Relaxed structures from a DFT study of Al on Hf's site in free-standing monolayer 1T-HfS2

They can include metastable forms and reference structures, such as a clean host or a free molecule. Learned potentials proposed many of the starting structures, and made any amorphous part.

A slab (AlHf35S72, charge +2, net moment 1 μB), relaxed in HSE06:
108
Lattice="21.8967 0 0 -10.9484 18.9631 0 0 0 19" pbc="T T F"
S 19.937 1.091 7.757
S 1.808 13.7 7.944
S 5.474 13.669 7.931
S 10.988 16.715 7.852
S 7.286 16.832 7.909
S 3.615 16.869 7.945
S 12.734 1.073 8.025
S 16.358 1.08 7.952
S 14.586 4.218 8.036
S 18.231 4.226 7.954
S -1.839 7.36 7.979
S 1.861 7.351 7.999
S 5.512 7.352 8.033
S 16.421 7.361 8.033
S -3.674 10.536 7.998
S -0.011 10.531 7.955
S 3.665 10.518 7.961
S 7.316 10.502 7.988
S 10.96 10.513 8.028
S 14.595 10.532 8.043
S 9.133 13.636 7.95
S -5.505 13.73 8.04
S -1.854 13.715 7.989
S 12.798 13.701 8.044
S -0.035 16.882 8.006
S 9.083 1.072 8.1
S 0.144 4.151 8.073
S 7.276 4.184 8.149
S 10.931 4.21 8.085
S 9.128 7.349 8.068
S 12.772 7.363 8.057
S -3.694 16.904 8.086
S 3.673 4.174 8.158
S -7.327 17.073 8.24
S 5.349 1.013 8.313
Al 10.297 18.591 8.783
Hf 20.007 3.19 9.279
Hf 5.443 15.78 9.325
Hf 7.201 18.944 9.331
S 1.17 0.86 9.412
Hf 16.386 3.15 9.444
Hf -0.027 6.385 9.38
Hf -1.83 9.505 9.4
Hf 1.825 9.507 9.379
Hf 5.494 9.512 9.432
Hf -3.645 12.633 9.433
Hf 3.636 12.643 9.367
Hf 7.289 12.618 9.389
Hf 10.94 12.612 9.444
Hf -0.004 12.651 9.381
Hf 9.078 15.715 9.364
Hf -1.822 15.801 9.446
Hf 1.81 15.795 9.39
Hf 3.614 18.954 9.406
Hf 12.765 3.162 9.491
Hf 7.332 6.328 9.537
Hf 10.963 6.324 9.511
Hf 14.595 6.318 9.484
Hf 18.228 6.336 9.464
Hf 3.725 6.42 9.472
Hf 9.133 9.472 9.469
Hf 12.774 9.469 9.483
Hf 16.414 9.479 9.464
Hf 14.588 12.616 9.491
Hf -5.455 15.759 9.489
Hf 12.782 15.762 9.489
Hf 0.006 18.959 9.482
Hf 7.349 0.014 9.555
Hf 9.144 3.175 9.56
Hf 5.523 3.171 9.663
Hf 1.921 3.456 9.707
Hf -7.141 18.875 10.007
S 9.189 17.954 10.632
S 18.316 2.079 10.778
S -1.793 5.189 10.808
S 0 8.435 10.829
S -1.813 11.587 10.842
S 1.821 11.596 10.813
S 5.458 11.609 10.835
S 0.008 14.733 10.842
S 3.654 14.746 10.799
S 7.273 14.748 10.798
S 10.892 14.751 10.848
S 5.476 17.888 10.795
S 0.143 1.963 10.856
S 10.978 2.088 10.943
S 14.624 2.078 10.882
S 16.449 5.24 10.887
S 12.792 5.26 10.929
S -3.62 8.42 10.869
S 10.949 8.44 10.922
S 14.612 8.425 10.91
S 3.638 8.479 10.873
S 7.291 8.466 10.906
S -5.457 11.585 10.89
S 9.103 11.604 10.867
S 12.757 11.591 10.905
S -7.307 14.736 10.927
S -3.642 14.732 10.895
S -1.8 17.878 10.935
S 1.836 17.882 10.864
S 7.346 2.1 11.032
S 5.471 5.342 10.982
S 9.141 5.285 10.971
S 1.806 5.438 11.01
S 3.647 2.192 11.115
S -9.001 17.67 11.243
S -5.337 17.806 11.158

A slab (AlHf35S72, charge +1), relaxed in HSE06:
108
Lattice="21.8967 0 0 -10.9484 18.9631 0 0 0 19" pbc="T T F"
S 19.956 1.024 7.683
S 18.228 4.223 7.828
S 16.363 1.056 7.883
S 0.135 4.231 7.928
S -1.835 7.392 7.899
S 1.879 7.386 7.949
S 16.42 7.367 7.95
S -0.003 10.552 7.929
S 1.813 13.701 7.942
S 5.486 13.665 7.943
S 3.62 16.849 7.927
S 7.299 16.795 7.9
S 12.728 1.055 7.975
S 10.921 4.204 8.023
S 14.582 4.21 7.95
S 5.516 7.374 8.001
S 9.121 7.36 8.032
S 12.764 7.368 7.996
S 3.675 10.535 7.952
S 7.32 10.521 7.988
S 10.955 10.531 8.021
S 14.592 10.537 8.006
S -3.669 10.556 7.961
S 9.143 13.645 7.981
S -1.856 13.721 7.99
S 11.033 16.688 7.954
S -0.044 16.867 7.994
S 9.059 1.051 8.072
S 3.711 4.21 8.057
S 7.269 4.186 8.101
S -5.501 13.753 8.059
S 12.789 13.755 8.126
S -3.721 16.877 8.103
S 5.299 0.983 8.309
S -7.36 17.012 8.322
Al 10.39 18.626 8.811
S 1.326 1.007 8.876
Hf 20.038 3.177 9.115
Hf 16.405 3.141 9.34
Hf -0.025 6.39 9.298
Hf 5.456 15.782 9.329
Hf 7.23 18.936 9.268
Hf 12.765 3.155 9.415
Hf 14.602 6.312 9.396
Hf 18.238 6.331 9.356
Hf 3.728 6.432 9.434
Hf -1.832 9.509 9.358
Hf 1.823 9.517 9.355
Hf 5.502 9.52 9.423
Hf 12.78 9.47 9.443
Hf 16.414 9.487 9.407
Hf -3.66 12.638 9.432
Hf 7.307 12.627 9.42
Hf -0.011 12.659 9.377
Hf 3.64 12.65 9.372
Hf 9.107 15.729 9.396
Hf 1.808 15.8 9.383
Hf -0.018 18.956 9.447
Hf 3.618 18.951 9.357
Hf 7.279 0.003 9.542
Hf 9.128 3.16 9.5
Hf 1.937 3.467 9.546
Hf 7.327 6.319 9.498
Hf 10.959 6.32 9.45
Hf 9.14 9.479 9.457
Hf 10.973 12.632 9.465
Hf 14.577 12.641 9.471
Hf -1.839 15.808 9.457
Hf 5.499 3.138 9.604
Hf -5.48 15.773 9.576
Hf -9.113 15.845 9.757
Hf -7.299 18.843 10.066
S 0.205 1.834 10.494
S 9.187 17.987 10.621
S 18.353 2.106 10.669
S -1.79 5.162 10.689
S 14.641 2.093 10.804
S 16.463 5.231 10.786
S -3.618 8.39 10.799
S -0.007 8.432 10.779
S 14.622 8.399 10.847
S 3.634 8.478 10.85
S -1.811 11.572 10.824
S 1.819 11.595 10.805
S 5.455 11.604 10.842
S 0.013 14.736 10.84
S 3.651 14.755 10.799
S 7.264 14.757 10.819
S 1.841 17.9 10.831
S 5.487 17.913 10.757
S 10.981 2.098 10.886
S 5.464 5.338 10.93
S 9.146 5.276 10.918
S 12.804 5.253 10.853
S 1.786 5.423 10.914
S 10.961 8.418 10.884
S 7.293 8.453 10.885
S -5.447 11.544 10.867
S 9.104 11.582 10.878
S 12.771 11.554 10.902
S -3.618 14.712 10.922
S 10.836 14.712 10.941
S -1.799 17.894 10.916
S 7.333 2.114 10.99
S -7.25 14.647 11.007
S 3.604 2.248 11.059
S -5.342 17.833 11.156
S -9.02 17.692 11.317

A slab (AlHf35S72, charge +1), relaxed in HSE06:
108
Lattice="21.8967 0 0 -10.9484 18.9631 0 0 0 19" pbc="T T F"
S 18.219 4.21 7.889
S 20.127 0.868 8.004
S 16.4 1.02 8.011
S 14.602 4.192 8.034
S 0.124 4.272 7.963
S -1.835 7.399 7.986
S 1.877 7.406 8.029
S 16.431 7.36 8.027
S 3.663 10.545 8.046
S -3.668 10.555 8.043
S -0.01 10.558 8.027
S 3.626 16.839 8.048
S 7.284 16.785 8.029
S 9.072 1.05 8.117
S 12.748 1.039 8.068
S 7.302 4.202 8.13
S 10.945 4.199 8.084
S 3.761 4.263 8.052
S 5.521 7.389 8.063
S 9.135 7.359 8.086
S 12.778 7.357 8.06
S 7.311 10.517 8.059
S 10.953 10.513 8.072
S 14.595 10.53 8.063
S 9.115 13.642 8.058
S -5.507 13.734 8.095
S -1.857 13.718 8.071
S 1.805 13.704 8.05
S 5.466 13.677 8.052
S 12.766 13.702 8.104
S 10.924 16.772 8.068
S -3.71 16.881 8.132
S -0.037 16.86 8.081
S -7.351 16.987 8.235
S 5.327 1.024 8.254
S 1.413 1.147 8.629
Hf 20.039 3.134 9.123
Hf 16.425 3.12 9.435
Hf -3.641 6.316 9.439
Hf -0.025 6.374 9.383
Hf 7.311 18.927 9.401
Hf 12.782 3.145 9.492
Hf 9.146 3.163 9.545
Hf 2.009 3.482 9.503
Hf 7.337 6.329 9.547
Hf 10.973 6.315 9.513
Hf 14.616 6.301 9.47
Hf 3.73 6.46 9.498
Hf -1.833 9.504 9.453
Hf 1.813 9.519 9.45
Hf 5.501 9.528 9.498
Hf 9.14 9.472 9.515
Hf 12.781 9.463 9.499
Hf 16.416 9.476 9.477
Hf -3.667 12.642 9.503
Hf 7.29 12.626 9.494
Hf 10.947 12.615 9.513
Hf 14.573 12.632 9.518
Hf -0.017 12.661 9.481
Hf 3.634 12.652 9.478
Hf 9.077 15.724 9.498
Hf -1.851 15.808 9.526
Hf 1.805 15.801 9.495
Hf 5.452 15.788 9.48
Al 10.694 18.52 9.499
Hf 3.654 18.937 9.477
Hf -0.002 18.954 9.519
Hf 7.29 0.004 9.56
Hf 5.531 3.166 9.617
Hf -5.51 15.783 9.562
Hf 12.736 15.794 9.599
Hf -7.305 18.919 9.877
S 0.288 1.791 10.369
S -1.777 5.127 10.747
S 18.386 2.127 10.764
S 14.647 2.097 10.9
S 16.473 5.228 10.865
S 12.808 5.251 10.924
S 1.811 5.392 10.95
S -3.627 8.383 10.88
S -0.011 8.427 10.869
S 7.301 8.445 10.948
S 10.965 8.415 10.943
S 14.619 8.398 10.914
S 3.639 8.477 10.934
S -5.474 11.559 10.927
S -1.835 11.579 10.912
S 1.806 11.592 10.908
S 5.454 11.591 10.934
S 9.11 11.571 10.94
S 12.769 11.558 10.945
S -0.017 14.745 10.935
S 3.629 14.743 10.921
S 7.257 14.713 10.935
S 9.065 17.845 10.93
S 1.823 17.904 10.931
S 5.483 17.906 10.892
S 7.325 2.111 11.013
S 10.975 2.101 10.953
S 3.635 2.241 11.039
S 5.476 5.329 10.97
S 9.149 5.271 10.969
S -7.316 14.711 10.986
S -3.67 14.741 10.962
S 10.893 14.698 10.966
S -9.311 17.86 10.999
S -1.84 17.909 10.97
S -5.462 17.882 11.111

A slab (AlHf35S72, net moment 1 μB), relaxed in HSE06:
108
Lattice="21.8967 0 0 -10.9484 18.9631 0 0 0 19" pbc="T T F"
S 7.294 4.208 8.045
S 10.948 4.205 8.042
S 14.603 4.208 8.047
S 9.118 7.372 8.036
S 12.779 7.372 8.037
S 10.948 10.536 8.033
S 9.119 13.711 8.048
S 12.778 13.711 8.05
S 1.75 1.013 8.112
S 5.459 1.04 8.062
S 9.119 1.039 8.062
S 12.776 1.04 8.062
S 16.437 1.041 8.063
S 20.144 1.014 8.112
S -0.001 4.218 8.09
S 3.627 4.204 8.07
S 18.268 4.205 8.074
S -1.813 7.37 8.097
S 1.81 7.369 8.094
S 5.458 7.371 8.061
S 16.439 7.371 8.064
S -3.638 10.534 8.082
S -0.001 10.53 8.095
S 3.637 10.534 8.078
S 7.288 10.541 8.052
S 14.608 10.541 8.054
S -5.468 13.7 8.076
S -1.824 13.692 8.088
S 1.821 13.692 8.086
S 5.467 13.701 8.072
S -3.653 16.846 8.08
S -0.001 16.846 8.079
S 3.652 16.847 8.078
S -7.293 16.854 8.065
S 7.293 16.855 8.064
S 10.948 16.939 8.094
Al 0 0.001 9.509
Hf 1.79 3.098 9.517
Hf 5.452 3.146 9.476
Hf 16.444 3.146 9.479
Hf 20.106 3.097 9.519
Hf 9.117 3.155 9.477
Hf 12.78 3.154 9.477
Hf -3.636 6.297 9.513
Hf 3.636 6.297 9.508
Hf 7.291 6.316 9.473
Hf 10.948 6.319 9.464
Hf 14.605 6.316 9.475
Hf -5.475 9.48 9.497
Hf -1.825 9.472 9.531
Hf 1.825 9.472 9.528
Hf 5.474 9.48 9.494
Hf 9.123 9.488 9.465
Hf 12.774 9.488 9.466
Hf -3.657 12.644 9.52
Hf 0 12.641 9.526
Hf 3.657 12.644 9.515
Hf -7.313 12.664 9.493
Hf 7.312 12.663 9.489
Hf 10.948 12.665 9.459
Hf -5.498 15.812 9.523
Hf -1.832 15.806 9.52
Hf 1.832 15.805 9.517
Hf 5.497 15.813 9.52
Hf 9.16 15.862 9.488
Hf 12.735 15.863 9.489
Hf -7.367 18.96 9.505
Hf -3.675 18.961 9.499
Hf 0 18.961 9.5
Hf 3.675 18.961 9.499
Hf 7.367 18.961 9.504
Hf -0.001 6.294 9.55
S 0 2.026 10.919
S 3.66 2.107 10.939
S 7.297 2.114 10.919
S 10.948 2.116 10.918
S 14.599 2.114 10.92
S 18.237 2.106 10.941
S 5.484 5.261 10.921
S 9.126 5.27 10.904
S 12.77 5.27 10.905
S 16.412 5.26 10.924
S -3.661 8.422 10.945
S 3.661 8.422 10.941
S 7.309 8.426 10.911
S 10.948 8.428 10.898
S 14.587 8.425 10.913
S -5.487 11.587 10.933
S 5.487 11.587 10.93
S 9.134 11.588 10.905
S 12.762 11.587 10.907
S 3.654 14.75 10.947
S 10.948 14.741 10.92
S -7.317 14.753 10.932
S 7.317 14.754 10.93
S -9.195 17.945 10.899
S -5.487 17.918 10.94
S -1.829 17.919 10.938
S 1.829 17.918 10.937
S 5.487 17.917 10.938
S 9.197 17.946 10.896
S -1.832 5.251 10.959
S 1.833 5.251 10.957
S 0.001 8.43 10.967
S -1.829 11.591 10.956
S 1.831 11.59 10.953
S -3.654 14.751 10.951
S 0.001 14.754 10.952

A slab (AlHf35S72, charge -1), relaxed in r2SCAN+rVV10:
108
Lattice="21.7999 0 0 -10.8999 18.8793 0 0 0 19" pbc="T T F"
S 7.262 4.192 8.033
S 10.901 4.188 8.028
S 14.54 4.192 8.035
S 9.079 7.345 8.026
S 12.724 7.345 8.029
S 10.902 10.495 8.032
S 1.75 1.011 8.099
S 5.437 1.036 8.056
S 9.08 1.033 8.055
S 12.721 1.033 8.055
S 16.363 1.036 8.057
S 20.051 1.011 8.101
S 0.001 4.206 8.073
S 3.615 4.191 8.056
S 18.185 4.193 8.059
S -1.806 7.346 8.091
S 1.804 7.346 8.086
S 5.434 7.347 8.052
S 16.367 7.347 8.06
S -3.621 10.495 8.091
S -0.001 10.491 8.103
S 3.62 10.495 8.084
S 7.255 10.499 8.051
S 14.547 10.499 8.058
S -5.441 13.641 8.088
S -1.814 13.633 8.102
S 1.813 13.633 8.099
S 5.441 13.643 8.082
S 9.079 13.652 8.053
S 12.724 13.653 8.056
S -7.258 16.777 8.071
S -3.636 16.77 8.085
S -0.001 16.768 8.085
S 3.635 16.771 8.083
S 7.259 16.777 8.068
S 10.901 16.858 8.097
Hf 3.565 0 9.504
Hf 7.242 0.001 9.502
Hf 10.9 0 9.499
Hf 14.559 0.001 9.502
Hf 18.233 0.002 9.502
Hf -1.783 3.088 9.506
Hf 1.781 3.089 9.504
Hf 5.427 3.133 9.468
Hf 9.076 3.142 9.467
Hf 12.723 3.142 9.469
Hf 16.371 3.136 9.47
Hf -3.619 6.271 9.507
Hf 0.001 6.268 9.54
Hf 3.622 6.271 9.5
Hf 7.259 6.289 9.464
Hf 10.9 6.293 9.454
Hf 14.541 6.29 9.47
Hf -5.449 9.44 9.505
Hf -1.817 9.431 9.539
Hf 1.817 9.431 9.533
Hf 5.45 9.44 9.497
Hf 9.083 9.447 9.464
Hf 12.718 9.448 9.468
Hf -7.279 12.608 9.504
Hf -3.641 12.591 9.536
Hf 0 12.586 9.544
Hf 3.641 12.59 9.53
Hf 7.28 12.608 9.496
Hf 10.898 12.61 9.466
Hf -5.472 15.746 9.535
Hf -1.824 15.737 9.533
Hf 1.824 15.737 9.531
Hf 5.471 15.746 9.531
Hf 9.114 15.792 9.504
Hf 12.682 15.789 9.502
Al -10.898 18.877 9.5
S 0 2.02 10.907
S 3.643 2.103 10.935
S 7.267 2.11 10.917
S 10.9 2.111 10.914
S 14.534 2.109 10.918
S 18.158 2.101 10.936
S 1.825 5.228 10.95
S 5.461 5.239 10.915
S 9.087 5.247 10.898
S 12.712 5.246 10.9
S 16.339 5.237 10.921
S 3.647 8.381 10.944
S 7.279 8.385 10.911
S 10.899 8.387 10.897
S 14.52 8.384 10.917
S -5.465 11.533 10.95
S 5.465 11.533 10.942
S 9.093 11.531 10.914
S 12.705 11.531 10.917
S -7.285 14.688 10.949
S 7.284 14.687 10.945
S 10.9 14.673 10.933
S -5.462 17.845 10.948
S -1.82 17.846 10.946
S 1.82 17.845 10.945
S 5.462 17.843 10.947
S -9.151 17.869 10.906
S 9.15 17.868 10.905
S -1.822 5.227 10.952
S -3.645 8.381 10.952
S 0.002 8.386 10.972
S -1.821 11.536 10.974
S 1.823 11.535 10.971
S -3.637 14.688 10.969
S 0.001 14.691 10.971
S 3.639 14.686 10.965

A slab (AlHf35S72, charge -1), relaxed in HSE06:
108
Lattice="21.8967 0 0 -10.9484 18.9631 0 0 0 19" pbc="T T F"
S 7.296 4.213 8.047
S 10.948 4.211 8.047
S 14.6 4.213 8.046
S 9.12 7.376 8.047
S 12.776 7.376 8.047
S 10.948 10.537 8.047
S 1.754 1.013 8.102
S 5.461 1.042 8.059
S 9.12 1.043 8.062
S 12.776 1.043 8.062
S 16.436 1.042 8.059
S 20.144 1.012 8.103
S 0 4.22 8.071
S 3.632 4.208 8.06
S 18.264 4.207 8.06
S -1.816 7.375 8.08
S 1.816 7.375 8.082
S 5.463 7.376 8.063
S 16.433 7.377 8.061
S -3.642 10.54 8.08
S 0 10.537 8.089
S 3.642 10.539 8.08
S 7.291 10.543 8.062
S 14.604 10.544 8.062
S -5.469 13.703 8.082
S -1.823 13.695 8.09
S 1.823 13.695 8.09
S 5.469 13.703 8.081
S 9.12 13.713 8.059
S 12.776 13.714 8.059
S -3.653 16.848 8.082
S 0 16.848 8.081
S 3.653 16.848 8.082
S -7.292 16.852 8.07
S 7.292 16.852 8.07
S 10.948 16.937 8.101
Hf 3.578 -0.001 9.5
Hf 7.272 0 9.5
Hf 10.948 0 9.5
Hf 14.624 0.001 9.498
Hf 18.317 0.001 9.499
Hf -1.788 3.098 9.502
Hf 1.788 3.099 9.502
Hf 5.45 3.147 9.47
Hf 16.445 3.149 9.471
Hf 9.115 3.156 9.478
Hf 12.78 3.156 9.479
Hf -3.636 6.298 9.498
Hf 0 6.295 9.528
Hf 3.636 6.298 9.501
Hf 7.291 6.316 9.479
Hf 10.948 6.321 9.474
Hf 14.605 6.318 9.479
Hf -5.474 9.482 9.498
Hf -1.825 9.473 9.519
Hf 1.825 9.473 9.52
Hf 5.474 9.481 9.5
Hf 9.123 9.489 9.479
Hf 12.773 9.491 9.479
Hf -3.657 12.646 9.521
Hf 0 12.642 9.526
Hf 3.657 12.646 9.52
Hf -7.313 12.665 9.499
Hf 7.312 12.665 9.498
Hf 10.947 12.668 9.47
Hf -5.497 15.816 9.529
Hf -1.832 15.807 9.521
Hf 1.831 15.807 9.521
Hf 5.495 15.816 9.528
Hf -9.16 15.864 9.5
Hf 9.157 15.866 9.502
Al -10.947 18.961 9.498
S 0 2.025 10.901
S 3.656 2.11 10.93
S 7.295 2.115 10.917
S 10.948 2.116 10.919
S 14.601 2.115 10.917
S 18.24 2.11 10.93
S -1.829 5.252 10.94
S 1.827 5.251 10.941
S 5.479 5.259 10.918
S 9.124 5.268 10.91
S 12.772 5.268 10.91
S 16.418 5.26 10.917
S -3.657 8.42 10.935
S 3.656 8.42 10.938
S 7.306 8.424 10.919
S 10.948 8.427 10.911
S 14.591 8.424 10.919
S -5.486 11.586 10.936
S 5.485 11.587 10.937
S 9.132 11.588 10.917
S 12.764 11.588 10.917
S 10.948 14.742 10.93
S -7.315 14.754 10.94
S 7.315 14.755 10.94
S -5.487 17.921 10.94
S -1.829 17.92 10.937
S 1.828 17.92 10.937
S 5.486 17.921 10.94
S -9.194 17.95 10.9
S 9.194 17.951 10.899
S 0 8.426 10.952
S -1.828 11.586 10.953
S 1.828 11.587 10.953
S 3.651 14.75 10.953
S -3.651 14.75 10.953
S 0 14.753 10.954

A slab (AlHf35S72, charge -2, net moment 1 μB), relaxed in r2SCAN+rVV10:
108
Lattice="21.7999 0 0 -10.8999 18.8793 0 0 0 19" pbc="T T F"
S 7.267 4.196 8.031
S 10.9 4.193 8.037
S 14.535 4.196 8.027
S 18.182 4.195 8.048
S 9.08 7.347 8.038
S 12.72 7.347 8.036
S 10.9 10.493 8.034
S 1.753 1.011 8.093
S 5.441 1.039 8.052
S 9.08 1.037 8.057
S 12.721 1.037 8.056
S 16.36 1.038 8.051
S 20.05 1.011 8.095
S 0.002 4.208 8.053
S 3.621 4.194 8.051
S -1.808 7.348 8.076
S 1.809 7.348 8.076
S 5.439 7.348 8.056
S 16.363 7.348 8.054
S -3.624 10.497 8.072
S 0.001 10.495 8.091
S 3.626 10.496 8.072
S 7.259 10.501 8.06
S 14.542 10.501 8.059
S -5.444 13.642 8.083
S -1.813 13.636 8.093
S 1.815 13.635 8.093
S 5.444 13.642 8.083
S 9.079 13.651 8.058
S 12.722 13.651 8.059
S -7.257 16.776 8.063
S -3.635 16.774 8.082
S 0 16.772 8.074
S 3.636 16.773 8.081
S 7.259 16.775 8.062
S 10.9 16.857 8.1
Al 0.001 0 9.493
Hf 3.571 0.003 9.498
Hf 7.245 0.001 9.502
Hf 10.902 0.001 9.501
Hf 14.559 0.002 9.5
Hf 18.233 0.003 9.497
Hf -1.786 3.098 9.493
Hf 1.783 3.094 9.493
Hf 5.432 3.135 9.468
Hf 9.078 3.144 9.476
Hf 12.723 3.144 9.474
Hf 16.368 3.138 9.464
Hf -3.622 6.277 9.495
Hf 0.002 6.274 9.524
Hf 3.624 6.273 9.497
Hf 7.261 6.291 9.476
Hf 10.9 6.295 9.47
Hf 14.54 6.292 9.474
Hf -5.449 9.442 9.501
Hf -1.816 9.434 9.524
Hf 1.818 9.434 9.525
Hf 5.45 9.441 9.503
Hf 9.083 9.448 9.479
Hf 12.718 9.448 9.478
Hf -7.278 12.608 9.504
Hf -3.639 12.591 9.528
Hf 0.001 12.588 9.534
Hf 3.64 12.591 9.528
Hf 7.278 12.607 9.504
Hf 10.9 12.608 9.475
Hf -5.469 15.745 9.533
Hf -1.822 15.738 9.528
Hf 1.823 15.738 9.528
Hf 5.469 15.747 9.531
Hf -9.114 15.789 9.502
Hf 9.113 15.786 9.505
S 0 2.024 10.891
S 3.641 2.105 10.935
S 7.264 2.109 10.921
S 10.902 2.11 10.929
S 14.538 2.109 10.918
S 18.159 2.105 10.933
S -1.821 5.23 10.94
S 1.821 5.229 10.941
S 5.456 5.24 10.92
S 9.087 5.247 10.911
S 12.715 5.247 10.909
S 16.345 5.239 10.917
S -3.641 8.381 10.943
S 3.642 8.381 10.944
S 7.276 8.386 10.932
S 10.901 8.388 10.912
S 14.526 8.386 10.93
S -5.462 11.535 10.947
S 5.463 11.535 10.947
S 9.092 11.535 10.925
S 12.709 11.535 10.925
S 7.283 14.69 10.95
S 10.901 14.676 10.942
S -5.461 17.846 10.946
S -1.82 17.846 10.946
S 1.822 17.846 10.945
S 5.462 17.845 10.946
S -9.149 17.872 10.899
S 9.15 17.872 10.899
S 0 8.388 10.968
S -1.819 11.536 10.966
S 1.82 11.536 10.966
S -7.282 14.69 10.95
S -3.635 14.687 10.973
S 0.001 14.69 10.967
S 3.636 14.687 10.972

A slab (AlHf35S72, charge +2, net moment 1 μB), relaxed in HSE06:
108
Lattice="21.8967 0 0 -10.9484 18.9631 0 0 0 19" pbc="T T F"
S 19.946 1.029 7.702
S 18.226 4.221 7.848
S 16.362 1.053 7.908
S 0.127 4.226 7.932
S -1.839 7.389 7.9
S 1.876 7.388 7.942
S 3.675 10.541 7.946
S -0.004 10.556 7.925
S 1.814 13.708 7.947
S 5.485 13.675 7.947
S 11.022 16.686 7.944
S 7.297 16.804 7.917
S 3.622 16.854 7.946
S 12.731 1.052 7.993
S 10.924 4.2 8.027
S 14.582 4.206 7.963
S 5.515 7.376 7.992
S 9.124 7.36 8.023
S 12.766 7.367 7.995
S 16.42 7.368 7.956
S 7.319 10.526 7.98
S 10.957 10.532 8.013
S 14.594 10.541 8.008
S -3.673 10.558 7.959
S 9.142 13.649 7.977
S -1.855 13.727 7.991
S -0.041 16.869 8.007
S 9.065 1.047 8.079
S 3.706 4.21 8.053
S 7.273 4.183 8.093
S 12.793 13.749 8.116
S -5.503 13.752 8.058
S -3.713 16.88 8.104
S 5.31 0.98 8.3
S -7.354 17.011 8.302
Al 10.381 18.619 8.814
S 1.31 1 8.898
Hf 20.037 3.178 9.139
Hf -0.025 6.389 9.296
Hf 1.824 9.513 9.348
Hf 5.454 15.785 9.348
Hf 7.229 18.942 9.296
Hf 16.404 3.143 9.361
Hf 12.765 3.156 9.43
Hf 10.959 6.316 9.448
Hf 14.601 6.309 9.401
Hf 18.237 6.327 9.367
Hf 3.727 6.426 9.426
Hf -1.832 9.506 9.351
Hf 5.501 9.514 9.415
Hf 9.139 9.474 9.445
Hf 12.779 9.466 9.439
Hf 16.414 9.481 9.411
Hf -3.657 12.638 9.43
Hf 3.641 12.648 9.373
Hf 7.304 12.624 9.415
Hf -0.01 12.658 9.377
Hf 9.102 15.729 9.401
Hf 1.808 15.803 9.397
Hf 3.618 18.955 9.384
Hf 7.282 0.006 9.548
Hf 9.129 3.161 9.502
Hf 1.932 3.466 9.545
Hf 7.325 6.316 9.486
Hf 10.968 12.628 9.458
Hf 14.579 12.635 9.479
Hf -1.838 15.81 9.467
Hf -0.017 18.959 9.465
Hf 5.497 3.139 9.594
Hf -5.476 15.775 9.569
Hf -9.114 15.833 9.722
Hf -7.296 18.846 10.045
S 0.207 1.841 10.523
S 9.196 17.98 10.635
S 18.349 2.109 10.693
S -1.787 5.17 10.701
S 14.636 2.097 10.825
S 16.46 5.237 10.8
S -3.616 8.396 10.803
S -0.006 8.433 10.775
S 3.635 8.477 10.842
S -1.811 11.568 10.822
S 1.819 11.59 10.804
S 5.457 11.599 10.84
S 0.012 14.728 10.849
S 3.651 14.747 10.811
S 7.269 14.747 10.827
S 5.486 17.909 10.782
S 10.975 2.101 10.898
S 5.465 5.337 10.922
S 9.142 5.28 10.914
S 12.8 5.259 10.861
S 1.788 5.425 10.91
S 10.957 8.42 10.879
S 14.618 8.402 10.851
S 7.293 8.451 10.875
S -5.447 11.547 10.871
S 9.105 11.578 10.872
S 12.767 11.552 10.9
S -3.621 14.707 10.923
S 10.844 14.706 10.932
S -1.804 17.89 10.929
S 1.837 17.895 10.851
S 7.329 2.117 10.99
S 3.606 2.242 11.047
S -7.252 14.655 11
S -5.352 17.829 11.151
S -9.013 17.68 11.298
